Relaxed crystal structures

Ga3GeS4 (P3m1), relaxed in r2SCAN:
{"group": "P3m1", "cell": {"a": 3.673, "c": 15.793}, "sites": [["S", "1c", "2/3", "1/3", 0.104], ["Ga", "1b", "1/3", "2/3", 0.1692], ["Ga", "1b", "1/3", "2/3", 0.3241], ["S", "1c", "2/3", "1/3", 0.3895], ["S", "1b", "1/3", "2/3", 0.6072], ["Ga", "1c", "2/3", "1/3", 0.6722], ["Ge", "1c", "2/3", "1/3", 0.8304], ["S", "1b", "1/3", "2/3", 0.8917]]}

Zr3SeS4 (R-3m), relaxed in r2SCAN:
{"group": "R-3m", "cell": {"a": 7.348, "c": 90.872}, "sites": [["Zr", "3a", 0, 0, 0], ["Zr", "9e", 0.5, 0, 0], ["Zr", "6c", 0, 0, 0.3658], ["Zr", "6c", 0, 0, 0.732], ["Zr", "18h", 0.1662, 0.8338, 0.0654], ["Zr", "6c", 0, 0, 0.0966], ["Zr", "6c", 0, 0, 0.4639], ["Zr", "18h", 0.8318, 0.1682, 0.131], ["S", "6c", 0, 0, 0.6824], ["S", "18h", 0.1651, 0.8349, 0.0167], ["S", "6c", 0, 0, 0.0495], ["S", "18h", 0.5009, 0.4991, 0.0486], ["S", "6c", 0, 0, 0.4144], ["S", "18h", 0.8303, 0.1697, 0.082], ["S", "6c", 0, 0, 0.7817], ["S", "18h", 0.1657, 0.8343, 0.1142], ["Se", "6c", 0, 0, 0.1487], ["Se", "18h", 0.4984, 0.5016, 0.1488]]}

Nb3SeS4 (R3m), relaxed in r2SCAN:
{"group": "R3m", "cell": {"a": 6.742, "c": 95.601}, "sites": [["Nb", "3a", 0, 0, 0], ["Nb", "9b", 0.5054, 0.4946, 0], ["Nb", "3a", 0, 0, 0.0659], ["Nb", "9b", 0.4944, 0.5056, 0.0659], ["Nb", "3a", 0, 0, 0.9341], ["Nb", "9b", 0.4944, 0.5056, 0.9341], ["Nb", "3a", 0, 0, 0.1318], ["Nb", "9b", 0.505, 0.495, 0.1312], ["Nb", "3a", 0, 0, 0.8682], ["Nb", "9b", 0.5051, 0.4949, 0.8688], ["Nb", "3a", 0, 0, 0.0329], ["Nb", "3a", 0, 0, 0.9671], ["Nb", "3a", 0, 0, 0.0989], ["Nb", "3a", 0, 0, 0.9011], ["S", "3a", 0, 0, 0.6832], ["S", "9b", 0.1665, 0.8335, 0.0163], ["S", "3a", 0, 0, 0.6502], ["S", "9b", 0.1665, 0.8335, 0.9837], ["S", "3a", 0, 0, 0.3827], ["S", "9b", 0.8335, 0.1665, 0.0496], ["S", "3a", 0, 0, 0.2839], ["S", "9b", 0.8335, 0.1665, 0.9504], ["S", "3a", 0, 0, 0.4157], ["S", "9b", 0.8332, 0.1668, 0.0822], ["S", "3a", 0, 0, 0.2509], ["S", "9b", 0.8332, 0.1668, 0.9178], ["S", "3a", 0, 0, 0.7816], ["S", "9b", 0.1654, 0.8346, 0.1152], ["S", "3a", 0, 0, 0.5517], ["S", "9b", 0.1654, 0.8346, 0.8848], ["Se", "3a", 0, 0, 0.8161], ["Se", "9b", 0.1682, 0.8318, 0.1491], ["Se", "3a", 0, 0, 0.5172], ["Se", "9b", 0.1683, 0.8317, 0.8509]]}

Ti3TeS4 (R-3m), relaxed in r2SCAN:
{"group": "R-3m", "cell": {"a": 6.997, "c": 90.785}, "sites": [["Ti", "3a", 0, 0, 0], ["Ti", "9e", 0.5, 0, 0], ["Ti", "6c", 0, 0, 0.3631], ["Ti", "6c", 0, 0, 0.7289], ["Ti", "18h", 0.1655, 0.8345, 0.0628], ["Ti", "6c", 0, 0, 0.0921], ["Ti", "6c", 0, 0, 0.4573], ["Ti", "18h", 0.8326, 0.1674, 0.124], ["S", "6c", 0, 0, 0.6816], ["S", "18h", 0.1657, 0.8343, 0.0157], ["S", "6c", 0, 0, 0.0478], ["S", "18h", 0.4975, 0.5025, 0.0469], ["S", "6c", 0, 0, 0.4109], ["S", "18h", 0.8309, 0.1691, 0.0781], ["S", "6c", 0, 0, 0.7767], ["S", "18h", 0.1655, 0.8345, 0.1093], ["Te", "6c", 0, 0, 0.1448], ["Te", "18h", 0.4994, 0.5006, 0.1448]]}

Co3SeS4 (R3m), relaxed in r2SCAN:
{"group": "R3m", "cell": {"a": 6.632, "c": 83.992}, "sites": [["Co", "9b", 0.5023, 0.4977, 0], ["Co", "3a", 0, 0, 0.0247], ["Co", "3a", 0, 0, 0.3662], ["Co", "3a", 0, 0, 0.6352], ["Co", "3a", 0, 0, 0.7074], ["Co", "3a", 0, 0, 0.2936], ["Co", "9b", 0.1663, 0.8337, 0.0654], ["Co", "9b", 0.8362, 0.1638, 0.9362], ["Co", "3a", 0, 0, 0.0961], ["Co", "3a", 0, 0, 0.9053], ["Co", "3a", 0, 0, 0.4608], ["Co", "3a", 0, 0, 0.5406], ["Co", "9b", 0.8341, 0.1659, 0.1291], ["Co", "9b", 0.1655, 0.8345, 0.8722], ["S", "3a", 0, 0, 0.6809], ["S", "3a", 0, 0, 0.3196], ["S", "9b", 0.1811, 0.8189, 0.0159], ["S", "9b", 0.8174, 0.1826, 0.985], ["S", "3a", 0, 0, 0.051], ["S", "3a", 0, 0, 0.9503], ["S", "9b", 0.4857, 0.5143, 0.0496], ["S", "9b", 0.5121, 0.4879, 0.9515], ["S", "3a", 0, 0, 0.4125], ["S", "3a", 0, 0, 0.5891], ["S", "9b", 0.8487, 0.1513, 0.0805], ["S", "9b", 0.1508, 0.8492, 0.9209], ["S", "3a", 0, 0, 0.7831], ["S", "3a", 0, 0, 0.218], ["S", "9b", 0.1569, 0.8431, 0.1148], ["S", "9b", 0.8435, 0.1565, 0.8865], ["Se", "3a", 0, 0, 0.1465], ["Se", "3a", 0, 0, 0.8547], ["Se", "9b", 0.4938, 0.5062, 0.1452], ["Se", "9b", 0.5064, 0.4936, 0.8561]]}

HgTi3S4 (P2), relaxed in r2SCAN:
{"group": "P2", "cell": {"a": 5.897, "b": 6.819, "c": 29.505, "beta": 92.72}, "sites": [["Hg", "2e", 0.2399, 0, 0.4519], ["Hg", "2e", 0.2437, 0.4998, 0.451], ["Hg", "2e", 0.257, 0.2509, 0.5482], ["Hg", "2e", 0.2575, 0.7495, 0.548], ["Ti", "1a", 0, 0.2497, 0], ["Ti", "1a", 0, 0.7472, 0], ["Ti", "1c", 0.5, 0.0111, 0], ["Ti", "1c", 0.5, 0.4845, 0], ["Ti", "2e", 0.0434, 0.2468, 0.1058], ["Ti", "2e", 0.0445, 0.7523, 0.1052], ["Ti", "2e", 0.0532, 0.2647, 0.2105], ["Ti", "2e", 0.0536, 0.734, 0.2103], ["Ti", "2e", 0.0724, 0.4984, 0.7005], ["Ti", "2e", 0.0969, 0.0004, 0.6948], ["Ti", "2e", 0.4084, 0.7355, 0.3039], ["Ti", "2e", 0.4182, 0.263, 0.3042], ["Ti", "2e", 0.4947, 0.5, 0.8931], ["Ti", "2e", 0.496, 0.9953, 0.8924], ["S", "2e", 0.0877, 0.75, 0.3505], ["S", "2e", 0.0905, 0.2485, 0.3502], ["S", "2e", 0.1282, 0.9985, 0.8454], ["S", "2e", 0.1299, 0.4995, 0.8461], ["S", "2e", 0.1817, 0.4979, 0.0518], ["S", "2e", 0.1818, 0.9999, 0.0518], ["S", "2e", 0.2317, 0.999, 0.253], ["S", "2e", 0.2558, 0.4986, 0.2528], ["S", "2e", 0.2728, 0.7512, 0.7466], ["S", "2e", 0.2737, 0.2473, 0.7468], ["S", "2e", 0.3235, 0.2475, 0.9457], ["S", "2e", 0.3256, 0.7484, 0.947], ["S", "2e", 0.3703, 0.7464, 0.1571], ["S", "2e", 0.371, 0.249, 0.1569], ["S", "2e", 0.4026, 0.5004, 0.6482], ["S", "2e", 0.4142, 0.9989, 0.6488]]}
